Relaxed structures: P6/mmm NdGa2(0001) on Cmcm Y3Ge4(001)

6 cells of NdGa2(0001) on 4 of Y3Ge4(001), with [11-20] along [100]; the film is strained by −3.3% and −3.9% in the plane and +4.5% along its normal. The learned potential PET-MAD placed the film on the substrate, for up to three pairs of terminations. DFT then relaxed up to 6 Å on each side of the interface, with the rest of the substrate held and the rest of the film rigid, and the same atoms of each slab alone.

The interface (36 Ga, 32 Ge, 18 Nd and 24 Y atoms), relaxed in r2SCAN+rVV10:
110
Lattice="4.0664 0 0 0 21.2669 0 0 0 40.32" pbc="T T F"
Ge 2.034 4.736 7.027
Ge 0.001 10.053 7.027
Ge 2.034 15.37 7.027
Ge 0.001 20.686 7.027
Y 2.034 1.754 8.128
Y 0.001 7.071 8.128
Y 2.034 12.387 8.128
Y 0.001 17.704 8.128
Ge 4.062 4.052 8.366
Ge 2.029 9.369 8.366
Ge 4.062 14.686 8.366
Ge 2.029 20.003 8.366
Ge 0.003 2.366 10.288
Ge 2.036 7.683 10.288
Ge 0.003 13 10.288
Ge 2.036 18.317 10.288
Y 2.032 4.817 10.387
Y 4.065 10.134 10.387
Y 2.032 15.45 10.387
Y 4.065 20.767 10.387
Ge 0 4.041 12.34
Ge 2.033 9.358 12.34
Ge 0 14.674 12.34
Ge 2.033 19.991 12.34
Y 2.033 1.802 12.514
Y 0 7.119 12.514
Y 2.033 12.435 12.514
Y 0 17.752 12.514
Ge 0 0 13.888
Ge 2.033 5.317 13.888
Ge 0 10.633 13.888
Ge 2.033 15.95 13.888
Y 2.033 19.464 15.232
Y 0 3.546 15.272
Y 2.033 8.841 15.316
Y 0 14.103 15.261
Ge 2.033 1.295 15.397
Ge 0 17.234 15.385
Ge 0 6.623 15.519
Ge 2.033 11.876 15.507
Y 4.066 0.483 17.342
Y 2.033 16.445 17.276
Ge 2.033 2.957 17.436
Ge 4.066 18.839 17.413
Y 2.033 5.855 17.504
Ge 2.033 13.565 17.461
Ge 0 8.258 17.624
Y 4.066 11.168 17.608
Ge 0 17.105 19.246
Ge 2.032 1.277 19.298
Y 4.066 14.224 19.51
Ge 4.066 6.531 19.571
Ge 2.032 11.975 19.607
Y 2.033 19.367 19.603
Y 4.066 3.48 19.69
Y 2.033 8.853 19.832
Ga 4.066 0.232 20.488
Ga 2.033 5.94 21.522
Ga 0 9.969 21.742
Ga 4.065 17.312 21.718
Ga 2.032 13.556 21.763
Ga 4.066 7.482 22.027
Ga 2.033 3.521 22.063
Ga 2.032 21.061 22.204
Ga 2.033 11.113 22.334
Ga 4.065 1.974 22.4
Ga 4.066 14.82 22.375
Ga 2.032 18.484 22.453
Nd 4.066 5.054 24.134
Nd 2.032 8.689 24.196
Nd 4.066 12.373 24.216
Nd 2.032 16.004 24.238
Nd 4.065 19.595 24.298
Nd 2.032 1.738 24.56
Ga 4.064 0.549 26.479
Ga 4.065 2.908 26.479
Ga 2.031 4.094 26.479
Ga 2.031 6.453 26.479
Ga 4.064 7.638 26.479
Ga 4.065 9.997 26.479
Ga 2.031 11.183 26.479
Ga 2.031 13.542 26.479
Ga 4.064 14.727 26.479
Ga 4.065 17.086 26.479
Ga 2.031 18.272 26.479
Ga 2.031 20.631 26.479
Nd 2.038 1.728 28.77
Nd 0.005 5.272 28.77
Nd 2.038 8.817 28.77
Nd 0.005 12.361 28.77
Nd 2.038 15.906 28.77
Nd 0.005 19.451 28.77
Ga 0.001 0.547 31.128
Ga 0.001 2.906 31.116
Ga 2.034 4.091 31.128
Ga 2.034 6.45 31.116
Ga 0.001 7.636 31.128
Ga 0.001 9.995 31.116
Ga 2.034 11.18 31.128
Ga 2.034 13.539 31.116
Ga 0.001 14.725 31.128
Ga 0.001 17.084 31.116
Ga 2.034 18.269 31.128
Ga 2.034 20.628 31.116
Nd 2.032 1.729 33.206
Nd 4.065 5.273 33.206
Nd 2.032 8.818 33.206
Nd 4.065 12.362 33.206
Nd 2.032 15.907 33.206
Nd 4.065 19.451 33.206

The strained slab of P6/mmm NdGa2(0001) alone (36 Ga and 18 Nd atoms), relaxed in r2SCAN+rVV10:
54
Lattice="4.0664 0 0 0 21.2669 0 0 0 25.6" pbc="T T F"
Ga 4.062 0.524 7.348
Ga 4.062 2.906 7.345
Ga 2.029 4.068 7.346
Ga 2.029 6.45 7.349
Ga 4.063 7.613 7.348
Ga 4.062 9.995 7.345
Ga 2.029 11.157 7.346
Ga 2.029 13.539 7.348
Ga 4.062 14.701 7.348
Ga 4.062 17.084 7.345
Ga 2.029 18.246 7.346
Ga 2.029 20.628 7.349
Nd 2.029 1.716 9.397
Nd 4.062 5.259 9.397
Nd 2.029 8.804 9.397
Nd 4.062 12.348 9.397
Nd 2.029 15.893 9.397
Nd 4.062 19.437 9.397
Ga 4.061 0.536 11.627
Ga 4.061 2.895 11.628
Ga 2.028 4.081 11.627
Ga 2.028 6.439 11.628
Ga 4.061 7.625 11.627
Ga 4.061 9.984 11.628
Ga 2.028 11.17 11.627
Ga 2.028 13.528 11.628
Ga 4.061 14.714 11.627
Ga 4.061 17.073 11.628
Ga 2.028 18.259 11.627
Ga 2.028 20.617 11.628
Nd 2.035 1.715 13.919
Nd 0.002 5.259 13.919
Nd 2.035 8.804 13.919
Nd 0.002 12.348 13.919
Nd 2.035 15.893 13.919
Nd 0.002 19.437 13.919
Ga 4.064 0.533 16.276
Ga 4.064 2.892 16.264
Ga 2.031 4.078 16.276
Ga 2.031 6.437 16.264
Ga 4.064 7.622 16.276
Ga 4.064 9.981 16.264
Ga 2.031 11.167 16.276
Ga 2.031 13.526 16.264
Ga 4.064 14.711 16.276
Ga 4.064 17.07 16.264
Ga 2.031 18.256 16.276
Ga 2.031 20.615 16.264
Nd 2.028 1.715 18.354
Nd 4.061 5.26 18.354
Nd 2.028 8.804 18.354
Nd 4.061 12.349 18.354
Nd 2.028 15.893 18.354
Nd 4.061 19.438 18.354

The interface (36 Ga, 32 Ge, 18 Nd and 24 Y atoms), relaxed in r2SCAN+rVV10:
110
Lattice="4.0664 0 0 0 21.2669 0 0 0 40.32" pbc="T T F"
Y 2.035 1.813 7.262
Ge 4.063 3.953 7.268
Y 0.002 7.129 7.262
Ge 2.03 9.269 7.268
Y 2.035 12.446 7.262
Ge 4.063 14.586 7.268
Y 0.002 17.763 7.262
Ge 2.03 19.903 7.268
Ge 0.002 2.357 9.293
Y 2.033 4.748 9.322
Ge 2.035 7.674 9.293
Y 0 10.065 9.322
Ge 0.002 12.99 9.293
Y 2.033 15.382 9.322
Ge 2.035 18.307 9.293
Y 0 20.699 9.322
Ge 4.066 4.021 11.351
Ge 2.032 9.338 11.351
Ge 4.066 14.655 11.351
Ge 2.032 19.972 11.351
Y 2.034 1.777 11.499
Y 0.001 7.093 11.499
Y 2.034 12.41 11.499
Y 0.001 17.727 11.499
Ge 0 0 12.882
Ge 2.033 5.317 12.882
Ge 0 10.633 12.882
Ge 2.033 15.95 12.882
Y 0 3.515 14.255
Y 2.033 8.832 14.255
Y 0 14.148 14.255
Y 2.033 19.465 14.255
Ge 2.033 1.276 14.43
Ge 0 6.592 14.43
Ge 2.033 11.909 14.43
Ge 0 17.226 14.43
Ge 1.895 2.918 16.38
Y 1.923 5.822 16.42
Y 0.01 11.105 16.399
Ge 2.129 13.537 16.39
Y 2.117 16.416 16.377
Ge 0.085 18.852 16.45
Y 0.04 0.497 16.545
Ge 4.04 8.23 16.503
Y 3.795 3.569 18.393
Ge 2.042 11.965 18.419
Ge 3.811 6.583 18.528
Y 0.147 14.159 18.473
Ge 0.188 17.116 18.454
Y 2.21 19.297 18.632
Y 1.965 8.886 18.664
Ge 2.255 1.17 18.904
Ge 2.311 15.976 19.746
Ge 1.565 5.28 19.762
Ge 3.97 11.146 19.752
Ge 0.377 21.159 19.925
Nd 2.549 13.32 21.637
Nd 0.914 2.706 21.719
Nd 3.349 6.422 21.744
Nd 0.412 17.082 21.714
Nd 0.86 9.851 22.087
Nd 2.616 20.609 22.057
Ga 2.937 4.035 23.714
Ga 0.612 14.646 23.682
Ga 2.644 18.16 23.939
Ga 2.772 1.686 24.028
Ga 2.817 11.099 24.031
Ga 0.922 7.507 24.07
Ga 2.937 8.708 24.135
Ga 0.767 12.309 24.094
Ga 2.65 15.791 24.093
Ga 0.62 19.36 24.113
Ga 0.717 0.477 24.163
Ga 0.907 5.144 24.197
Nd 0.776 2.829 26.236
Nd 2.778 13.477 26.216
Nd 0.69 16.975 26.215
Nd 2.873 6.342 26.251
Nd 0.813 9.918 26.27
Nd 2.746 20.542 26.271
Ga 0.763 0.456 28.434
Ga 2.796 1.641 28.434
Ga 2.796 4 28.434
Ga 0.762 5.186 28.434
Ga 0.763 7.545 28.434
Ga 2.796 8.73 28.434
Ga 2.796 11.089 28.434
Ga 0.762 12.275 28.434
Ga 0.763 14.634 28.434
Ga 2.796 15.819 28.434
Ga 2.796 18.178 28.434
Ga 0.762 19.364 28.434
Nd 0.769 2.817 30.706
Nd 2.803 6.362 30.706
Nd 0.769 9.906 30.706
Nd 2.803 13.451 30.706
Nd 0.769 16.995 30.706
Nd 2.803 20.54 30.706
Ga 0.764 0.441 32.815
Ga 2.797 1.63 32.814
Ga 2.797 3.985 32.815
Ga 0.764 5.174 32.814
Ga 0.764 7.53 32.815
Ga 2.797 8.718 32.814
Ga 2.797 11.074 32.815
Ga 0.764 12.263 32.814
Ga 0.764 14.619 32.815
Ga 2.797 15.807 32.814
Ga 2.797 18.163 32.815
Ga 0.764 19.352 32.814

The strained slab of P6/mmm NdGa2(0001) alone (36 Ga and 18 Nd atoms), relaxed in r2SCAN+rVV10:
54
Lattice="4.0664 0 0 0 21.2669 0 0 0 25.6" pbc="T T F"
Nd 0.788 2.846 7.428
Nd 2.821 6.391 7.429
Nd 0.788 9.936 7.429
Nd 2.821 13.481 7.429
Nd 0.788 17.024 7.428
Nd 2.821 20.569 7.429
Ga 0.788 0.475 9.51
Ga 2.821 4.019 9.508
Ga 0.787 7.564 9.508
Ga 2.821 11.108 9.509
Ga 0.787 14.653 9.51
Ga 2.821 18.198 9.509
Ga 2.821 1.661 9.667
Ga 0.788 5.206 9.664
Ga 2.821 8.75 9.667
Ga 0.788 12.295 9.665
Ga 2.821 15.839 9.666
Ga 0.788 19.384 9.665
Nd 0.787 2.84 11.799
Nd 2.821 6.385 11.799
Nd 0.787 9.929 11.799
Nd 2.821 13.474 11.799
Nd 0.787 17.018 11.799
Nd 2.82 20.562 11.799
Ga 0.787 0.477 13.985
Ga 2.82 1.663 13.984
Ga 2.82 4.021 13.985
Ga 0.787 5.207 13.984
Ga 0.787 7.566 13.985
Ga 2.82 8.752 13.984
Ga 2.82 11.111 13.985
Ga 0.787 12.296 13.984
Ga 0.787 14.655 13.985
Ga 2.82 15.841 13.984
Ga 2.82 18.199 13.985
Ga 0.787 19.385 13.984
Nd 0.794 2.839 16.257
Nd 2.827 6.383 16.257
Nd 0.794 9.928 16.257
Nd 2.827 13.472 16.257
Nd 0.794 17.017 16.257
Nd 2.827 20.561 16.257
Ga 0.789 0.462 18.366
Ga 2.821 1.651 18.365
Ga 2.822 4.007 18.366
Ga 0.788 5.195 18.365
Ga 0.789 7.551 18.366
Ga 2.821 8.74 18.365
Ga 2.822 11.096 18.366
Ga 0.788 12.284 18.365
Ga 0.789 14.64 18.366
Ga 2.821 15.829 18.365
Ga 2.822 18.185 18.366
Ga 0.788 19.373 18.365

The interface (36 Ga, 32 Ge, 18 Nd and 24 Y atoms), relaxed in r2SCAN+rVV10:
110
Lattice="4.0664 0 0 0 21.2669 0 0 0 40.32" pbc="T T F"
Ge 0.001 2.484 7.232
Ge 2.034 7.801 7.232
Ge 0.001 13.118 7.232
Ge 2.034 18.434 7.232
Y 2.033 4.714 7.298
Y 0 10.031 7.298
Y 2.033 15.347 7.298
Y 0 20.664 7.298
Ge 4.065 3.986 9.285
Ge 2.032 9.303 9.285
Ge 4.065 14.62 9.285
Ge 2.032 19.936 9.285
Y 2.034 1.742 9.454
Y 0.001 7.059 9.454
Y 2.034 12.376 9.454
Y 0.001 17.692 9.454
Ge 2.033 5.274 10.805
Ge 0 10.59 10.805
Ge 2.033 15.907 10.805
Ge 0 21.224 10.805
Y 0 3.515 12.217
Y 2.033 8.832 12.217
Y 0 14.148 12.217
Y 2.033 19.465 12.217
Ge 2.033 1.276 12.391
Ge 0 6.592 12.391
Ge 2.033 11.909 12.391
Ge 0 17.226 12.391
Y 0 0.484 14.396
Ge 2.033 2.901 14.396
Y 2.033 5.801 14.396
Ge 0 8.218 14.396
Y 0 11.118 14.396
Ge 2.033 13.535 14.396
Y 2.033 16.435 14.396
Ge 0 18.851 14.396
Ge 2.048 1.292 16.383
Ge 0.002 6.635 16.405
Ge 2.013 11.964 16.353
Ge 4.065 17.244 16.386
Y 2.025 8.861 16.549
Y 0.012 3.567 16.57
Y 2.045 19.494 16.628
Y 4.047 14.179 16.688
Ge 4.027 10.839 17.645
Ge 2.037 16.09 17.704
Ge 0.036 0.169 17.82
Ge 2.053 5.291 18.003
Y 2.079 1.795 19.345
Y 1.973 12.205 19.335
Y 0.032 17.513 19.32
Ge 0.039 4.074 19.441
Y 0.029 7.119 19.407
Ge 2.045 9.33 19.411
Ge 2.036 19.914 19.576
Ge 3.709 14.512 19.776
Ga 0.052 10.121 21.029
Ga 2.234 16.117 21.373
Ga 0.141 19.533 21.539
Ga 0.11 2.885 21.678
Ga 0.083 12.463 21.741
Ga 0.086 5.312 21.78
Ga 2.116 6.543 21.839
Ga 2.178 20.867 21.825
Ga 2.108 8.939 21.997
Ga 2.117 13.752 21.985
Ga 0.207 17.176 22.229
Ga 2.146 1.9 22.339
Nd 2.149 11.338 23.939
Nd 0.124 0.594 24.018
Nd 2.146 4.265 24.011
Nd 0.099 7.763 23.959
Nd 0.12 14.83 24.012
Nd 2.229 18.436 23.96
Ga 2.159 1.854 26.167
Ga 0.126 3.04 26.166
Ga 0.126 5.399 26.167
Ga 2.159 6.584 26.166
Ga 2.159 8.943 26.167
Ga 0.126 10.129 26.166
Ga 0.126 12.488 26.167
Ga 2.159 13.673 26.166
Ga 2.159 16.032 26.167
Ga 0.126 17.218 26.166
Ga 0.126 19.577 26.167
Ga 2.159 20.762 26.166
Nd 0.133 0.674 28.458
Nd 2.166 4.219 28.458
Nd 0.133 7.763 28.458
Nd 2.166 11.308 28.458
Nd 0.133 14.852 28.458
Nd 2.166 18.396 28.458
Ga 2.162 1.852 30.803
Ga 0.129 3.037 30.816
Ga 0.128 5.396 30.803
Ga 2.162 6.582 30.816
Ga 2.162 8.941 30.803
Ga 0.129 10.126 30.816
Ga 0.128 12.485 30.803
Ga 2.162 13.671 30.816
Ga 2.162 16.029 30.803
Ga 0.129 17.215 30.816
Ga 0.128 19.574 30.803
Ga 2.162 20.76 30.816
Nd 0.126 0.675 32.894
Nd 2.159 4.219 32.894
Nd 0.126 7.764 32.894
Nd 2.159 11.308 32.894
Nd 0.126 14.853 32.894
Nd 2.159 18.397 32.894
